Relaxed point defects in GeGa2Te2Si (R3m)

Each is one defect in a periodic cell, named by the atoms that it adds and removes. Nearby atoms may have rearranged, and its site needn't be the most stable one. Unless it was free, the lattice is the bulk crystal's, which may come from another functional.

Te in place of one Si atom (Ga16Ge8Si7Te17, charge -1, atomic moments summing to 0.5 μB), relaxed in r2SCAN+rVV10:
48
Lattice="2.0068 -10.4274 0 -10.0338 -3.4758 0 0 -4.6344 -11.6547" pbc="T T T"
Te -2.125 -12.617 -10.16
Te -7.84 -16.136 -10.025
Te -3.962 -16.186 -9.857
Te -5.974 -12.702 -9.86
Te 0.048 -9.242 -9.855
Te -1.944 -5.808 -9.909
Te -7.991 -9.239 -9.845
Te -3.987 -9.186 -9.84
Ga 0.025 -13.745 -9.097
Ga -7.97 -13.892 -8.601
Ga -3.919 -13.856 -8.593
Ga -5.968 -10.394 -8.571
Ga -1.968 -10.433 -8.627
Ga -7.965 -6.926 -8.54
Ga -3.961 -6.869 -8.544
Ga 0.062 -6.929 -8.522
Te -0.725 -13.485 -6.605
Si -7.972 -13.914 -6.206
Si -4.055 -13.944 -6.185
Si -6.006 -10.451 -6.184
Si -2.038 -10.366 -6.221
Si -8.055 -7.015 -6.152
Si -4.029 -6.988 -6.156
Si 0.04 -6.921 -6.133
Ge -6.03 -15.125 -5.453
Ge -7.992 -11.621 -5.462
Ge -3.99 -11.619 -5.469
Ge -6.02 -8.149 -5.461
Ge -1.996 -8.074 -5.459
Ge -0.145 -4.571 -5.528
Ge 0.011 -11.273 -5.358
Ge -4.291 -4.836 -5.237
Ga 0.076 -4.722 -3.112
Ga 0.038 -11.7 -2.965
Ga -7.994 -11.64 -3.019
Ga -4.002 -11.648 -3.039
Ga -6.042 -8.165 -3.012
Ga -2.003 -8.158 -3.019
Ga -8.011 -4.724 -3.007
Ga -4.025 -4.743 -2.854
Te -4.008 -9.336 -1.76
Te -5.982 -12.825 -1.748
Te -7.993 -9.357 -1.689
Te 0.032 -9.337 -1.745
Te -1.947 -5.856 -1.714
Te -4.009 -2.368 -1.705
Te 0.036 -2.417 -1.711
Te -6.06 -5.902 -1.62

Te in place of one Si atom (Ga16Ge8Si7Te17, charge -3, atomic moments summing to 0.6 μB), loosely relaxed in r2SCAN+rVV10:
48
Lattice="2.0068 -10.4274 0 -10.0338 -3.4758 0 0 -4.6344 -11.6547" pbc="T T T"
Te -7.857 -16.064 -10.019
Te -5.925 -12.567 -10.041
Te -3.881 -16.122 -9.858
Te 0.061 -9.147 -9.936
Te -1.798 -12.642 -9.826
Te -8.01 -9.153 -9.847
Te -3.968 -9.058 -9.828
Te -1.913 -5.569 -9.656
Ga -7.891 -13.774 -8.738
Ga -3.934 -13.717 -8.742
Ga -5.96 -10.315 -8.633
Ga -1.953 -10.318 -8.644
Ga -7.954 -6.798 -8.604
Ga 0.051 -6.9 -8.544
Ga -3.907 -6.738 -8.427
Ga 0.424 -13.64 -8.039
Si -7.992 -13.848 -6.352
Si -4.047 -13.735 -6.361
Si -6.075 -10.459 -6.239
Si -1.953 -10.345 -6.249
Si -8.04 -6.935 -6.212
Si 0.046 -6.858 -6.164
Si -4.041 -7.091 -6.058
Te -1.495 -14.038 -6.037
Ge 0.065 -11.644 -5.802
Ge -0.217 -4.445 -5.717
Ge -5.976 -15.006 -5.562
Ge -8.027 -11.624 -5.513
Ge -4.007 -11.478 -5.538
Ge -6.075 -8.21 -5.466
Ge -1.931 -8.081 -5.434
Ge -5.074 -5.377 -4.783
Ga 0.081 -11.746 -3.333
Ga 0.014 -4.722 -3.247
Ga -7.976 -11.712 -3.078
Ga -3.956 -11.661 -3.108
Ga -7.849 -4.744 -3.116
Ga -6.042 -8.182 -2.986
Ga -1.926 -8.171 -2.996
Ga -4.009 -4.977 -2.674
Te -3.919 -2.423 -1.885
Te 0.059 -2.376 -1.914
Te -5.925 -12.835 -1.805
Te 0.075 -9.48 -1.848
Te -8.041 -9.414 -1.783
Te -3.953 -9.352 -1.77
Te -1.823 -5.923 -1.596
Te -6.186 -5.993 -1.427

Si in place of one Ga atom (Ga31Ge16Si17Te32, charge +1), relaxed in r2SCAN+rVV10:
96
Lattice="8.027 -4.6344 -11.6547 0 9.2688 -11.6547 8.027 4.6344 11.6547" pbc="T T T"
Ga 8.013 2.342 -20.244
Ga 6.028 5.792 -20.243
Ga 10.003 5.793 -20.246
Si 8.028 2.317 -17.863
Si 6.024 5.792 -17.862
Si 10.033 5.794 -17.864
Ge 8.03 4.633 -17.104
Ga 8.036 4.631 -14.675
Te 8.032 -0.015 -13.42
Te 6.033 3.473 -13.381
Te 10.036 3.473 -13.389
Te 8.034 6.945 -13.381
Te 4.013 6.954 -13.42
Te 12.056 6.954 -13.419
Te 8.018 -2.315 -9.891
Te 5.997 1.166 -9.886
Te 10.034 1.165 -9.885
Te 3.996 4.632 -9.89
Te 8.008 4.638 -9.888
Te 12.033 4.631 -9.885
Te 1.992 8.118 -9.888
Te 6.016 8.123 -9.891
Te 10.015 8.125 -9.887
Te 14.041 8.118 -9.888
Ga 4.044 -0.03 -8.564
Ga 8.01 -0.004 -8.603
Ga 11.987 -0.029 -8.567
Ga 1.984 3.532 -8.568
Ga 6.001 3.486 -8.594
Ga 10.01 3.489 -8.597
Ga 14.043 3.537 -8.568
Ga 3.99 6.965 -8.607
Ga 8.01 6.954 -8.598
Ga 12.037 6.968 -8.603
Ga 5.963 10.415 -8.568
Ga 10.073 10.412 -8.566
Si 4.028 -0.001 -6.192
Si 8.027 0.005 -6.22
Si 12.026 0.001 -6.194
Si 2.014 3.485 -6.196
Si 6.023 3.478 -6.214
Si 10.027 3.48 -6.216
Si 14.037 3.487 -6.195
Si 4.018 6.949 -6.224
Si 8.028 6.946 -6.216
Si 12.037 6.949 -6.22
Si 6.017 10.413 -6.196
Si 10.041 10.41 -6.193
Ge 8.027 2.317 -5.451
Ge 12.032 2.321 -5.451
Ge 6.021 5.792 -5.454
Ge 10.035 5.792 -5.451
Ge 6.035 -1.164 -5.442
Ge 10.023 -1.162 -5.441
Ge 4.021 2.319 -5.449
Ge 2.013 5.802 -5.446
Ge 14.045 5.804 -5.443
Ge 4.007 9.259 -5.447
Ge 8.03 9.257 -5.447
Ge 12.054 9.258 -5.443
Ga 6.043 -1.164 -3.017
Ga 10.033 -1.16 -3.015
Ga 4.031 2.316 -3.021
Ga 8.036 2.316 -3.024
Ga 12.044 2.318 -3.021
Ga 2.02 5.793 -3.02
Ga 6.03 5.79 -3.027
Ga 10.043 5.788 -3.025
Ga 14.051 5.797 -3.017
Ga 4.018 9.258 -3.021
Ga 8.04 9.254 -3.018
Ga 12.062 9.256 -3.017
Te 2.013 1.152 -1.756
Te 14.055 1.153 -1.754
Te 6.032 1.156 -1.736
Te 10.036 1.16 -1.736
Te 4.023 4.634 -1.738
Te 8.033 4.634 -1.742
Te 12.044 4.635 -1.736
Te 6.024 8.104 -1.738
Te 10.048 8.103 -1.737
Te 8.035 11.58 -1.748
Te 3.996 2.315 1.774
Te 12.047 2.313 1.778
Te 8.018 9.285 1.772
Te 8.021 2.382 1.861
Te 6.068 5.765 1.863
Te 9.972 5.762 1.866
Si 8.015 4.637 3.071
Si 8.027 4.633 5.426
Ge 6.014 3.468 6.182
Ge 10.041 3.467 6.181
Ge 8.027 6.958 6.181
Ga 6.046 3.473 8.617
Ga 10.03 3.473 8.616
Ga 8.037 6.931 8.615

Ge in place of one Ga atom (Ga31Ge17Si16Te32, charge +1), relaxed in r2SCAN+rVV10:
96
Lattice="8.027 -4.6344 -11.6547 0 9.2688 -11.6547 8.027 4.6344 11.6547" pbc="T T T"
Ga 8.022 2.342 -20.247
Ga 6.03 5.792 -20.248
Ga 10.012 5.797 -20.248
Si 8.028 2.314 -17.867
Si 6.024 5.793 -17.867
Si 10.034 5.794 -17.867
Ge 8.03 4.63 -17.115
Ga 8.038 4.632 -14.687
Te 8.033 -0.01 -13.422
Te 6.031 3.481 -13.396
Te 10.036 3.477 -13.398
Te 8.032 6.942 -13.392
Te 12.047 6.949 -13.418
Te 4.013 6.952 -13.417
Te 8.023 -2.311 -9.887
Te 6.006 1.164 -9.889
Te 10.033 1.174 -9.888
Te 4.009 4.635 -9.887
Te 8.016 4.645 -9.887
Te 12.033 4.637 -9.884
Te 2.002 8.119 -9.885
Te 6.023 8.119 -9.892
Te 10.02 8.118 -9.891
Te 14.047 8.115 -9.887
Ga 4.054 -0.03 -8.57
Ga 8.017 0.002 -8.601
Ga 11.982 -0.019 -8.573
Ga 1.996 3.536 -8.576
Ga 6.016 3.486 -8.597
Ga 10.014 3.492 -8.595
Ga 14.042 3.54 -8.576
Ga 4 6.965 -8.604
Ga 8.017 6.958 -8.597
Ga 12.041 6.971 -8.599
Ga 5.969 10.411 -8.576
Ga 10.069 10.407 -8.573
Si 4.033 0.001 -6.195
Si 8.029 0.006 -6.218
Si 12.023 0.005 -6.199
Si 2.019 3.483 -6.201
Si 6.027 3.48 -6.216
Si 10.028 3.48 -6.216
Si 14.034 3.488 -6.201
Si 4.019 6.948 -6.221
Si 8.029 6.946 -6.217
Si 12.037 6.948 -6.217
Si 6.019 10.413 -6.202
Si 10.039 10.41 -6.199
Ge 4.025 2.32 -5.455
Ge 8.029 2.319 -5.454
Ge 12.032 2.322 -5.453
Ge 2.013 5.799 -5.451
Ge 6.024 5.793 -5.455
Ge 10.034 5.792 -5.453
Ge 4.008 9.26 -5.454
Ge 8.029 9.257 -5.454
Ge 6.037 -1.165 -5.446
Ge 10.024 -1.163 -5.445
Ge 14.047 5.803 -5.445
Ge 12.054 9.26 -5.449
Ga 6.039 -1.163 -3.021
Ga 10.032 -1.161 -3.02
Ga 4.029 2.314 -3.026
Ga 8.036 2.316 -3.029
Ga 12.045 2.316 -3.025
Ga 2.023 5.795 -3.026
Ga 6.027 5.791 -3.031
Ga 10.044 5.79 -3.028
Ga 14.05 5.798 -3.02
Ga 4.019 9.258 -3.028
Ga 8.035 9.259 -3.027
Ga 12.054 9.259 -3.023
Te 2.012 1.155 -1.756
Te 14.054 1.154 -1.758
Te 8.03 4.636 -1.753
Te 8.033 11.583 -1.756
Te 6.03 1.158 -1.744
Te 10.035 1.159 -1.745
Te 4.02 4.631 -1.746
Te 12.043 4.632 -1.743
Te 6.023 8.107 -1.747
Te 10.04 8.107 -1.746
Te 4.005 2.32 1.773
Te 8.026 2.335 1.831
Te 12.045 2.311 1.776
Te 6.017 5.794 1.829
Te 10.026 5.787 1.822
Te 8.024 9.285 1.773
Ge 8.016 4.648 3.081
Si 8.027 4.631 5.496
Ge 6 3.464 6.191
Ge 10.055 3.462 6.189
Ge 8.026 6.97 6.186
Ga 6.036 3.472 8.627
Ga 10.034 3.475 8.625
Ga 8.037 6.934 8.623

Te in place of one Ge atom (Ga32Ge15Si16Te33, charge +2), relaxed in r2SCAN+rVV10:
96
Lattice="8.027 -4.6344 -11.6547 0 9.2688 -11.6547 8.027 4.6344 11.6547" pbc="T T T"
Ga 8.025 2.328 -20.321
Ga 6.002 5.811 -20.319
Ga 10.028 5.798 -20.322
Si 8.038 2.104 -17.94
Si 5.818 5.91 -17.938
Si 10.226 5.892 -17.942
Te 8.016 4.642 -17.07
Ga 8.034 4.623 -14.332
Te 8.031 -0.012 -13.382
Te 5.95 3.436 -13.382
Te 10.112 3.423 -13.386
Te 12.048 6.949 -13.386
Te 4 6.957 -13.38
Te 8.02 7.021 -13.379
Te 8.021 -2.295 -9.877
Te 6.009 1.167 -9.885
Te 10.03 1.167 -9.881
Te 4.014 4.641 -9.886
Te 8.026 4.642 -9.89
Te 12.036 4.646 -9.885
Te 2.022 8.107 -9.886
Te 6.026 8.124 -9.887
Te 10.026 8.129 -9.888
Te 14.033 8.116 -9.876
Ga 3.996 0.026 -8.607
Ga 8.017 0.035 -8.608
Ga 12.035 0.024 -8.602
Ga 2.011 3.481 -8.61
Ga 6.022 3.488 -8.604
Ga 10.025 3.49 -8.602
Ga 14.027 3.48 -8.606
Ga 4.036 6.952 -8.613
Ga 8.026 6.958 -8.606
Ga 12.01 6.956 -8.61
Ga 6.027 10.437 -8.609
Ga 10.005 10.443 -8.611
Si 3.982 0.019 -6.225
Si 8.026 0.018 -6.228
Si 12.058 0.015 -6.221
Si 2.006 3.451 -6.229
Si 6.024 3.474 -6.223
Si 10.035 3.477 -6.221
Si 14.043 3.455 -6.225
Si 4.043 6.937 -6.232
Si 12.026 6.946 -6.229
Si 8.033 6.951 -6.224
Si 6.044 10.441 -6.227
Si 10.002 10.445 -6.228
Ge 12.036 2.321 -5.452
Ge 6.008 -1.095 -5.434
Ge 10.041 -1.107 -5.441
Ge 4.021 2.325 -5.449
Ge 8.032 2.326 -5.449
Ge 2.067 5.758 -5.438
Ge 6.043 5.782 -5.447
Ge 10.03 5.786 -5.448
Ge 14.005 5.761 -5.439
Ge 4.074 9.236 -5.438
Ge 11.978 9.248 -5.434
Ge 8.027 9.257 -5.445
Ga 5.973 -1.139 -3.009
Ga 10.078 -1.146 -3.015
Ga 4.009 2.303 -3.022
Ga 8.035 2.309 -3.022
Ga 12.053 2.304 -3.027
Ga 2.019 5.722 -3.013
Ga 14.053 5.732 -3.013
Ga 6.035 5.782 -3.019
Ga 10.039 5.786 -3.021
Ga 4.071 9.284 -3.013
Ga 8.033 9.272 -3.017
Ga 11.994 9.296 -3.009
Te 2.005 1.156 -1.733
Te 6.02 1.167 -1.731
Te 10.041 1.162 -1.737
Te 14.048 1.156 -1.734
Te 4.033 4.615 -1.729
Te 8.036 4.623 -1.739
Te 12.034 4.616 -1.735
Te 6.038 8.097 -1.727
Te 10.024 8.101 -1.727
Te 8.026 11.582 -1.731
Te 4.017 2.333 1.777
Te 8.015 2.34 1.759
Te 12.018 2.338 1.769
Te 6.015 5.802 1.764
Te 10.018 5.802 1.765
Te 8.021 9.266 1.776
Ga 8.013 4.649 3.055
Si 8.02 4.639 5.439
Ge 6.022 3.478 6.208
Ge 10.022 3.481 6.208
Ge 8.024 6.951 6.207
Ga 6.035 3.479 8.635
Ga 10.019 3.479 8.634
Ga 8.028 6.934 8.633

One interstitial Ge atom (Ga32Ge17Si16Te32, charge +2), relaxed in r2SCAN+rVV10:
97
Lattice="8.027 -4.6344 -11.6547 0 9.2688 -11.6547 8.027 4.6344 11.6547" pbc="T T T"
Ga 8.016 2.325 -20.255
Ga 6.011 5.8 -20.259
Ga 9.91 5.74 -20.242
Si 8.028 2.313 -17.869
Si 6.02 5.795 -17.871
Si 10.04 5.796 -17.856
Ge 8.029 4.631 -17.111
Ga 9.936 1.21 -14.691
Ga 8.029 4.626 -14.676
Ga 6.026 7.983 -14.686
Te 8.021 -0.01 -13.367
Te 6.025 3.469 -13.394
Te 10.033 3.48 -13.372
Te 4.007 6.935 -13.37
Te 8.045 6.938 -13.37
Te 12.048 6.942 -13.382
Te 8.007 -2.3 -9.91
Te 6.01 1.166 -9.896
Te 10.027 1.167 -9.89
Te 4.004 4.645 -9.891
Te 8.018 4.643 -9.896
Te 12.022 4.649 -9.908
Te 1.992 8.105 -9.906
Te 6.015 8.115 -9.89
Te 10.031 8.105 -9.91
Te 14.044 8.118 -9.884
Ga 4.011 0.002 -8.613
Ga 8.009 0.011 -8.611
Ga 1.998 3.49 -8.61
Ga 6.01 3.485 -8.614
Ga 10.02 3.493 -8.61
Ga 14.037 3.608 -8.589
Ga 3.998 6.96 -8.611
Ga 8.027 6.956 -8.61
Ga 12.037 6.963 -8.606
Ga 10.13 10.375 -8.587
Ga 11.985 0.035 -8.548
Ga 6.011 10.383 -8.549
Si 4.011 -0.009 -6.228
Si 8.032 -0.008 -6.227
Si 12.036 -0.001 -6.176
Si 2.001 3.472 -6.227
Si 6.022 3.472 -6.232
Si 10.043 3.472 -6.226
Si 14.047 3.464 -6.203
Si 12.041 6.95 -6.218
Si 4.012 6.956 -6.228
Si 8.033 6.955 -6.226
Si 6.021 10.42 -6.176
Si 10.025 10.431 -6.201
Ge 6.024 -1.152 -5.464
Ge 4.012 2.309 -5.496
Ge 8.035 2.31 -5.495
Ge 2.018 5.784 -5.469
Ge 6.024 5.793 -5.498
Ge 10.032 5.784 -5.468
Ge 14.049 5.787 -5.453
Ge 12.042 9.267 -5.456
Ge 10.029 -1.162 -5.441
Ge 12.039 2.318 -5.442
Ge 4.012 9.259 -5.442
Ge 8.031 9.259 -5.441
Ga 3.976 2.28 -3.077
Ga 8.08 2.284 -3.076
Ga 6.031 5.836 -3.079
Ga 10.045 -1.172 -3.011
Ga 12.053 2.305 -3.012
Ga 10.146 5.845 -3.034
Ga 14.054 5.788 -3.019
Ga 4.015 9.264 -3.011
Ga 8.035 9.261 -3.012
Ga 12.052 9.262 -3.022
Te 6.025 1.151 -1.81
Te 4.014 4.63 -1.824
Te 8.034 4.63 -1.812
Te 2.013 1.152 -1.729
Te 10.036 1.151 -1.73
Te 14.056 1.152 -1.728
Te 12.059 4.617 -1.716
Te 6.023 8.101 -1.73
Te 10.045 8.118 -1.721
Te 8.031 11.576 -1.731
Ge 6.01 3.478 0.023
Te 12.045 2.325 1.744
Te 8.028 9.285 1.749
Te 4.003 2.321 1.844
Te 6.015 5.8 1.84
Te 10.026 5.8 1.765
Te 8.028 2.322 1.85
Ga 8.064 4.67 3.107
Si 8.032 4.635 5.481
Ge 6.022 3.472 6.216
Ge 10.042 3.474 6.214
Ge 8.033 6.955 6.214
Ga 6.028 3.469 8.644
Ga 10.038 3.463 8.644
Ga 8.03 6.946 8.645

One interstitial Ga atom (Ga33Ge16Si16Te32, charge +1), relaxed in r2SCAN+rVV10:
97
Lattice="8.027 -4.6344 -11.6547 0 9.2688 -11.6547 8.027 4.6344 11.6547" pbc="T T T"
Ga 7.997 2.33 -20.271
Ga 6.011 5.785 -20.276
Ga 9.95 5.758 -20.219
Si 8.016 2.324 -17.885
Si 6.023 5.78 -17.887
Si 10.028 5.789 -17.84
Ge 8.022 4.628 -17.089
Ga 9.968 1.195 -14.712
Ga 8.028 4.633 -14.653
Ga 6.027 8.03 -14.71
Te 8.032 -0.007 -13.375
Te 6.036 3.467 -13.36
Te 10.042 3.475 -13.381
Te 4.02 6.943 -13.384
Te 12.046 6.945 -13.378
Te 8.041 6.958 -13.382
Te 8.019 -2.307 -9.892
Te 6.004 1.161 -9.892
Te 10.021 1.16 -9.892
Te 3.993 4.646 -9.888
Te 8.014 4.644 -9.894
Te 12.018 4.631 -9.896
Te 1.986 8.115 -9.892
Te 6.007 8.12 -9.892
Te 10.029 8.109 -9.898
Te 14.034 8.116 -9.92
Ga 3.997 0.001 -8.614
Ga 8.009 0.007 -8.607
Ga 11.996 0.024 -8.56
Ga 1.985 3.484 -8.609
Ga 6 3.484 -8.618
Ga 10.011 3.481 -8.61
Ga 14.03 3.561 -8.566
Ga 3.993 6.964 -8.608
Ga 8.017 6.96 -8.614
Ga 12.043 6.955 -8.622
Ga 5.999 10.404 -8.564
Ga 10.099 10.387 -8.567
Si 4.011 -0.007 -6.23
Si 8.03 -0.008 -6.226
Si 12.04 -0.001 -6.184
Si 2.001 3.475 -6.226
Si 6.019 3.477 -6.235
Si 10.038 3.475 -6.227
Si 14.05 3.482 -6.186
Si 4.01 6.957 -6.226
Si 8.031 6.955 -6.23
Si 12.053 6.955 -6.233
Si 6.022 10.422 -6.187
Si 10.047 10.422 -6.187
Ge 6.023 -1.17 -5.484
Ge 4.014 2.313 -5.485
Ge 8.029 2.313 -5.485
Ge 2 5.797 -5.486
Ge 6.022 5.795 -5.483
Ge 10.045 5.795 -5.486
Ge 10.031 -1.161 -5.441
Ge 12.041 2.321 -5.448
Ge 14.052 5.801 -5.436
Ge 4.014 9.264 -5.441
Ge 8.037 9.261 -5.448
Ge 12.057 9.259 -5.44
Ga 4.001 2.295 -3.059
Ga 8.067 2.298 -3.061
Ga 6.035 5.818 -3.058
Ga 10.108 5.825 -3.057
Ga 10.048 -1.161 -3.011
Ga 12.049 2.311 -3.018
Ga 14.055 5.794 -2.999
Ga 4.021 9.266 -3.009
Ga 8.044 9.259 -3.018
Ga 12.075 9.256 -3.008
Te 6.034 1.123 -1.812
Te 8.065 4.645 -1.811
Te 3.986 4.652 -1.829
Te 2.022 1.154 -1.731
Te 10.042 1.158 -1.729
Te 14.053 1.156 -1.733
Te 12.046 4.623 -1.728
Te 6.032 8.104 -1.734
Te 10.053 8.107 -1.738
Te 8.038 11.576 -1.737
Ga 6.014 3.475 0.024
Te 3.97 2.31 1.847
Te 12.032 2.32 1.755
Te 6.004 5.83 1.845
Te 10.013 5.797 1.764
Te 8.01 9.275 1.763
Te 8.051 2.298 1.864
Ga 8.033 4.658 3.093
Si 8.029 4.636 5.47
Ge 6.024 3.472 6.219
Ge 10.042 3.474 6.211
Ge 8.034 6.955 6.217
Ga 6.027 3.467 8.648
Ga 10.047 3.468 8.641
Ga 8.036 6.948 8.648

Ga in place of one Si atom (Ga33Ge16Si15Te32, charge +1), relaxed in r2SCAN+rVV10:
96
Lattice="8.027 -4.6344 -11.6547 0 9.2688 -11.6547 8.027 4.6344 11.6547" pbc="T T T"
Ga 8.008 2.335 -20.247
Ga 5.998 5.812 -20.245
Ga 10.012 5.808 -20.244
Si 8.027 2.32 -17.854
Si 6.021 5.793 -17.852
Si 10.031 5.792 -17.851
Ge 8.027 4.633 -17.095
Ga 8.045 4.626 -14.658
Te 8.042 -0.007 -13.375
Te 6.033 3.466 -13.382
Te 10.049 3.469 -13.379
Te 4.04 6.936 -13.371
Te 8.042 6.944 -13.375
Te 12.051 6.944 -13.364
Te 8.009 -2.304 -9.871
Te 6.004 1.174 -9.866
Te 10.013 1.171 -9.867
Te 8.013 4.648 -9.876
Te 3.996 4.653 -9.87
Te 12.024 4.652 -9.866
Te 1.989 8.125 -9.872
Te 5.999 8.119 -9.87
Te 10.021 8.123 -9.865
Te 14.031 8.126 -9.871
Ga 3.985 0.023 -8.592
Ga 8.004 0.018 -8.587
Ga 12.021 0.017 -8.589
Ga 1.988 3.494 -8.588
Ga 6 3.498 -8.592
Ga 10.01 3.493 -8.592
Ga 14.028 3.489 -8.591
Ga 3.992 6.969 -8.585
Ga 8.004 6.967 -8.592
Ga 12.022 6.97 -8.586
Ga 5.999 10.44 -8.587
Ga 10.01 10.45 -8.589
Si 4.027 -0.015 -6.192
Si 8.029 -0.004 -6.195
Si 12.028 -0.016 -6.188
Si 2.006 3.497 -6.188
Si 6.023 3.473 -6.2
Si 10.038 3.471 -6.2
Si 14.054 3.489 -6.189
Si 8.029 6.95 -6.2
Si 4.012 6.951 -6.194
Si 12.043 6.95 -6.195
Si 5.999 10.414 -6.187
Si 10.052 10.422 -6.189
Ge 4.015 2.312 -5.46
Ge 12.048 2.31 -5.458
Ge 14.044 5.798 -5.451
Ge 8.03 9.269 -5.458
Ge 12.046 9.257 -5.451
Ge 6.033 -1.158 -5.447
Ge 10.025 -1.158 -5.442
Ge 8.032 2.315 -5.444
Ge 2.014 5.802 -5.443
Ge 6.025 5.79 -5.442
Ge 10.036 5.788 -5.445
Ge 4.008 9.256 -5.439
Ga 6.042 -1.173 -3.006
Ga 10.053 -1.17 -3
Ga 4.045 2.304 -3.019
Ga 8.048 2.31 -3.005
Ga 12.061 2.308 -3.014
Ga 2.024 5.784 -3.003
Ga 6.041 5.784 -3.003
Ga 10.052 5.781 -3.005
Ga 14.071 5.782 -3.009
Ga 4.032 9.264 -2.998
Ga 8.053 9.251 -3.015
Ga 12.064 9.261 -3.01
Te 2.029 1.141 -1.761
Te 14.076 1.141 -1.765
Te 8.047 11.577 -1.76
Te 6.042 1.148 -1.727
Te 10.052 1.155 -1.726
Te 4.032 4.621 -1.73
Te 8.043 4.625 -1.72
Te 12.057 4.624 -1.731
Te 6.041 8.103 -1.725
Te 10.056 8.098 -1.727
Te 3.996 2.329 1.789
Te 8.005 2.32 1.779
Te 12.023 2.333 1.787
Te 5.988 5.817 1.768
Te 10.018 5.818 1.776
Te 8.012 9.281 1.785
Ga 7.997 4.654 3.054
Ga 8.025 4.63 5.508
Ge 5.997 3.455 6.179
Ge 10.062 3.459 6.18
Ge 8.034 6.977 6.177
Ga 6.022 3.447 8.622
Ga 10.076 3.449 8.623
Ga 8.058 6.954 8.622

Ga in place of one Si atom (Ga33Ge16Si15Te32, charge -1), relaxed in r2SCAN+rVV10:
96
Lattice="8.027 -4.6344 -11.6547 0 9.2688 -11.6547 8.027 4.6344 11.6547" pbc="T T T"
Ga 8.017 2.326 -20.241
Ga 6.004 5.815 -20.239
Ga 10.029 5.813 -20.24
Si 8.025 2.318 -17.859
Si 6.013 5.796 -17.857
Si 10.031 5.792 -17.858
Ge 8.023 4.635 -17.105
Ga 8.032 4.627 -14.674
Te 8.031 0.014 -13.365
Te 6.016 3.468 -13.4
Te 10.04 3.472 -13.394
Te 4.034 6.936 -13.364
Te 12.025 6.934 -13.363
Te 8.031 6.95 -13.401
Te 8.02 -2.302 -9.862
Te 6.015 1.167 -9.856
Te 10.027 1.163 -9.856
Te 8.023 4.644 -9.871
Te 12.041 4.65 -9.854
Te 4.005 4.653 -9.86
Te 2.002 8.123 -9.861
Te 6.006 8.118 -9.861
Te 10.033 8.119 -9.856
Te 14.039 8.124 -9.859
Ga 3.98 0.019 -8.59
Ga 8.017 0.017 -8.575
Ga 12.058 0.018 -8.591
Ga 1.995 3.465 -8.59
Ga 6.01 3.492 -8.589
Ga 10.026 3.489 -8.588
Ga 14.044 3.458 -8.589
Ga 4.004 6.966 -8.576
Ga 8.016 6.965 -8.589
Ga 12.03 6.966 -8.574
Ga 6.028 10.453 -8.588
Ga 10.005 10.456 -8.588
Si 4.007 -0.015 -6.206
Si 8.026 -0.008 -6.192
Si 12.046 -0.021 -6.206
Si 1.993 3.489 -6.205
Si 6.015 3.472 -6.207
Si 10.043 3.469 -6.207
Si 14.065 3.479 -6.204
Si 4.007 6.954 -6.193
Si 8.027 6.954 -6.208
Si 12.046 6.954 -6.191
Si 6.003 10.432 -6.204
Si 10.042 10.438 -6.204
Ge 6.016 -1.152 -5.453
Ge 10.036 -1.155 -5.455
Ge 4.003 2.31 -5.46
Ge 8.029 2.316 -5.452
Ge 12.055 2.305 -5.461
Ge 10.035 5.788 -5.452
Ge 14.045 5.786 -5.453
Ge 8.025 9.274 -5.46
Ge 12.031 9.266 -5.452
Ge 2.01 5.793 -5.449
Ge 6.021 5.79 -5.45
Ge 4.015 9.264 -5.449
Ga 6.017 -1.167 -3.023
Ga 10.051 -1.168 -3.025
Ga 4 2.305 -3.033
Ga 8.033 2.307 -3.025
Ga 12.062 2.303 -3.034
Ga 2.007 5.784 -3.018
Ga 6.022 5.786 -3.022
Ga 10.047 5.786 -3.024
Ga 14.06 5.778 -3.023
Ga 4.023 9.267 -3.018
Ga 8.031 9.274 -3.032
Ga 12.039 9.267 -3.021
Te 14.059 1.147 -1.752
Te 6.014 1.16 -1.75
Te 2 1.148 -1.747
Te 10.043 1.158 -1.749
Te 4.017 4.625 -1.743
Te 8.032 4.629 -1.746
Te 12.043 4.62 -1.744
Te 6.029 8.103 -1.742
Te 10.026 8.103 -1.745
Te 8.027 11.585 -1.748
Te 8.018 2.302 1.73
Te 5.994 5.812 1.721
Te 10.049 5.815 1.727
Te 4.009 2.322 1.784
Te 12.032 2.325 1.782
Te 8.022 9.278 1.788
Ga 8.018 4.647 3.046
Ga 8.027 4.633 5.446
Ge 6.012 3.464 6.205
Ge 10.045 3.467 6.208
Ge 8.033 6.963 6.203
Ga 5.999 3.452 8.618
Ga 10.065 3.451 8.622
Ga 8.033 6.975 8.616
